Relaxed surfaces of ClLi3As2Be2 (I4/mmm)

Miller indices refer to the conventional cell with roughly a = 3.7 Å, c = 17.4 Å. A slab's termination, or an adsorbate's site, needn't be the most stable one. Unless it was free, the lattice is the bulk crystal's, which may come from another functional.

A (001) slab (4 As, 4 Be, 2 Cl and 6 Li atoms), relaxed in r2SCAN with the first 6 atoms held:
16
Lattice="3.725 0 0 0 3.725 0 0 0 29.2924" pbc="T T F"
Be 1.862 0 11.428
Be 0 1.862 11.428
As 1.862 1.862 12.825
Li 0 0 13.466
Cl 0 0 15.827
Li 1.862 1.862 15.827
Cl 1.862 1.862 6.979
Li 0 0 7.295
Li 1.862 1.862 9.321
As 0 0 10.046
Li 0 0 18.19
As 1.862 1.862 18.824
Be 1.862 0 20.217
Be 0 1.862 20.217
As 0 0 21.626
Li 1.862 1.862 22.226

A (001) slab (8 As, 8 Be, 4 Cl and 12 Li atoms), relaxed in r2SCAN:
32
Lattice="3.725 0 0 0 7.45 0 0 0 31.6532" pbc="T T F"
Cl 1.862 1.516 6.874
Li 0 0.466 7.441
Li 1.862 2.035 9.149
Li 1.862 5.519 9.488
As 0 7.418 10.027
As 0 3.726 10.051
Be 0 1.856 11.405
Be 1.862 7.436 11.405
Be 1.862 3.701 11.454
Be 0 5.562 11.46
As 1.862 1.83 12.813
As 1.862 5.579 12.84
Li 0 3.691 13.463
Li 0 7.444 13.472
Li 1.862 1.831 15.827
Cl 0 3.696 15.827
Li 1.862 5.578 15.827
Cl 0 7.437 15.827
Li 0 3.691 18.19
Li 0 7.444 18.182
As 1.862 1.83 18.841
As 1.862 5.579 18.813
Be 0 1.856 20.249
Be 1.862 3.701 20.199
Be 0 5.562 20.193
Be 1.862 7.436 20.248
As 0 3.726 21.602
As 0 7.418 21.626
Li 1.862 5.519 22.165
Li 1.862 2.035 22.505
Li 0 0.466 24.212
Cl 1.862 1.516 24.779

A (107) slab (20 As, 20 Be, 10 Cl and 30 Li atoms), relaxed in r2SCAN:
80
Lattice="7.45 0 0 -1.8625 15.7275 0 0 0 24.4771" pbc="T T F"
As 0 9.675 7.443
As 3.724 9.691 7.453
Li -0.008 4.635 7.793
Be 0 11.812 7.816
Be 3.725 11.823 7.818
Li 1.899 7.903 7.914
Li 5.549 7.904 7.909
Cl 1.786 3.227 8.105
Cl 5.656 3.219 8.121
Li 0 14.371 8.387
Li 3.725 14.371 8.399
Be 1.86 10.413 8.598
Be 5.589 10.413 8.597
As 1.861 12.773 8.579
As 5.59 12.772 8.58
Li 3.713 2.231 9.292
Li 0.004 2.078 9.39
As -0.002 6.627 9.505
As 3.726 6.653 9.518
Be 0 8.967 9.652
Be 3.724 8.972 9.683
Cl 1.867 0.299 10.011
Cl 5.592 0.292 10.03
Li 1.957 4.716 9.964
Li 5.492 4.712 9.977
Li 0.001 11.559 10.368
Li 3.723 11.552 10.365
Be 1.878 7.404 10.685
Be 5.571 7.407 10.681
As 1.852 9.711 10.868
As 5.597 9.712 10.868
Li 1.86 14.461 11.168
Li 5.59 14.451 11.168
As 0.009 3.526 11.61
As 3.716 3.534 11.614
Be 0.005 5.829 11.701
Be 3.719 5.868 11.716
Li 1.866 1.566 12.075
Li 5.585 1.569 12.085
Cl 0 12.928 12.239
Cl 3.725 12.928 12.239
Li -0.004 8.562 12.402
Li 3.728 8.56 12.392
Be 1.857 4.299 12.776
Be 5.593 4.26 12.762
As 1.853 6.603 12.867
As 5.596 6.594 12.863
Li 1.86 11.405 13.309
Li 5.59 11.395 13.309
As 0.011 0.417 13.609
As 3.716 0.416 13.609
Be -0.015 2.724 13.792
Be 3.741 2.721 13.796
Li -0.001 14.297 14.109
Li 3.727 14.304 14.112
Cl 3.72 9.836 14.448
Li -0.094 5.413 14.513
Li 3.821 5.417 14.5
Cl -0.004 9.829 14.466
Be 1.863 1.161 14.825
Be 5.589 1.156 14.794
As 1.865 3.501 14.973
As 5.586 3.475 14.959
Li 1.859 8.05 15.087
Li 5.599 7.897 15.185
As 1.86 13.084 15.897
As 5.589 13.083 15.899
Be 1.861 15.443 15.88
Be 5.59 15.443 15.879
Li 0 11.485 16.09
Li 3.725 11.485 16.078
Cl 0.076 6.901 16.372
Cl 3.656 6.909 16.356
Li -0.037 2.225 16.563
Li 3.763 2.224 16.568
Li 1.871 5.493 16.684
Be 0 14.043 16.662
Be 3.725 14.033 16.659
As 5.588 0.437 17.024
As 1.863 0.453 17.034

A (105) slab (20 As, 20 Be, 10 Cl and 30 Li atoms), relaxed in r2SCAN:
80
Lattice="7.45 0 0 -1.8625 12.8102 0 0 0 26.8494" pbc="T T F"
Cl 5.593 12.394 7.131
Li -0.004 1.772 7.925
As 1.878 3.524 7.941
As 5.573 3.533 7.942
Be 1.864 5.688 8.014
Be 5.587 5.695 8.018
Li 1.86 8.328 8.112
Li 5.591 8.29 8.103
As 0.006 6.745 8.622
As 3.721 6.752 8.647
Li 3.729 1.845 8.742
Li -0.271 11.74 8.686
Li 4.003 11.737 8.683
Cl 1.865 10.522 8.933
Be 0.003 4.361 8.983
Be 3.723 4.402 8.986
Cl 5.595 10.048 9.669
Be 1.834 3.098 10.232
Be 5.619 3.095 10.232
As 1.866 0.794 10.515
As 5.589 0.791 10.5
Li 1.866 5.742 10.564
Li 5.585 5.718 10.563
Li -0.102 8.556 10.905
Li 3.825 8.579 10.927
Li 1.857 11.729 11.183
As 0.001 4.027 11.319
As 3.726 4.001 11.312
Li 5.598 11.791 11.377
Be -0.004 1.717 11.492
Be 3.735 1.68 11.557
Cl 1.859 7.486 12.092
Cl 5.588 7.383 12.194
Be 1.888 0.326 12.807
Be 5.566 0.318 12.798
Li 1.86 3.04 12.963
Li 5.594 3.055 12.982
As 0.013 10.824 13.03
As 3.708 10.809 12.985
Li 0 6.04 13.425
Li 3.725 6.04 13.425
As -0.013 1.257 13.819
As 3.742 1.272 13.865
Li 1.856 9.026 13.868
Li 5.59 9.041 13.887
Be 5.562 11.755 14.042
Be 1.884 11.763 14.051
Cl 1.862 4.698 14.655
Cl 5.591 4.595 14.757
Be 3.715 10.401 15.293
Be 0.004 10.364 15.357
Li 1.852 0.29 15.472
As -0.001 8.054 15.53
As 3.724 8.08 15.537
Li 5.593 0.352 15.666
Li 0.102 3.525 15.945
Li 3.625 3.502 15.923
Li 5.584 6.339 16.285
Li 1.865 6.363 16.286
As 1.861 11.29 16.349
As 5.584 11.287 16.334
Be 1.831 8.986 16.618
Be 5.616 8.983 16.617
Cl 1.855 2.033 17.18
Cl 5.584 1.559 17.916
Be -0.003 7.72 17.867
Be 3.727 7.679 17.864
Li 3.721 10.236 18.107
Li 0.271 0.341 18.163
Li 3.447 0.344 18.166
As -0.006 5.336 18.227
As 3.729 5.329 18.203
Li 1.859 3.791 18.746
Li 5.59 3.753 18.738
Be 1.863 6.386 18.832
Be 5.586 6.393 18.835
As 1.877 8.548 18.908
As 5.572 8.557 18.909
Li 0.004 10.309 18.925
Cl -0.005 12.498 19.719

A (103) slab (16 As, 16 Be, 8 Cl and 24 Li atoms), relaxed in r2SCAN:
64
Lattice="7.45 0 0 -1.8625 10.4211 0 0 0 26.6372" pbc="T T F"
Li 1.871 4.24 7.721
Li 5.579 4.227 7.715
Li 0 7.643 7.735
Be 5.587 1.639 8.127
Be 1.863 1.65 8.105
As 0.003 2.806 8.431
As 3.722 2.807 8.447
Cl 1.803 6.386 8.539
Cl 5.648 6.377 8.537
As 0.001 9.967 8.635
As 3.724 9.955 8.61
Be -0.023 0.647 9.392
Be 3.748 0.645 9.398
Li 1.958 8.441 9.819
Li 5.488 8.438 9.811
Li 0 5.435 10.188
Li 3.725 5.498 10.237
Li 1.866 2.433 10.588
Li 5.584 2.429 10.588
Be 0 10.149 10.968
Be 3.725 10.178 10.951
As 0.005 0.913 11.737
As 3.72 0.909 11.74
Cl 1.866 4.465 11.728
Cl 5.584 4.463 11.731
As 0 7.98 11.761
As 3.725 7.986 11.778
Be 1.856 9.147 12.541
Be 5.594 9.149 12.528
Li 1.858 6.443 13.014
Li 5.593 6.446 13.023
Li 0.002 3.431 13.321
Li 3.723 3.431 13.316
Li 1.867 0.419 13.623
Li 5.582 0.416 13.615
Be 0.006 8.136 14.096
Be 3.718 8.134 14.109
Cl 1.859 2.397 14.909
Cl 5.591 2.399 14.906
As 3.72 5.949 14.901
As 0.005 5.953 14.897
As 1.863 9.303 14.876
As 5.587 9.297 14.859
Be 1.862 7.134 15.67
Be 5.587 7.105 15.686
Li 1.859 4.429 16.05
Li 5.591 4.433 16.049
Li 0 1.363 16.4
Li 3.725 1.427 16.45
Li -0.096 8.842 16.818
Li 3.824 8.845 16.826
Be -0.023 6.217 17.239
Be 3.748 6.215 17.245
As 1.862 7.316 18.002
As 5.589 7.328 18.027
Cl 1.922 0.476 18.098
Cl 5.527 0.485 18.1
As 0.003 4.055 18.19
As 3.722 4.056 18.206
Be 1.862 5.211 18.532
Be 5.588 5.223 18.51
Li 1.854 2.622 18.916
Li 5.596 2.635 18.922
Li 1.863 9.64 18.902
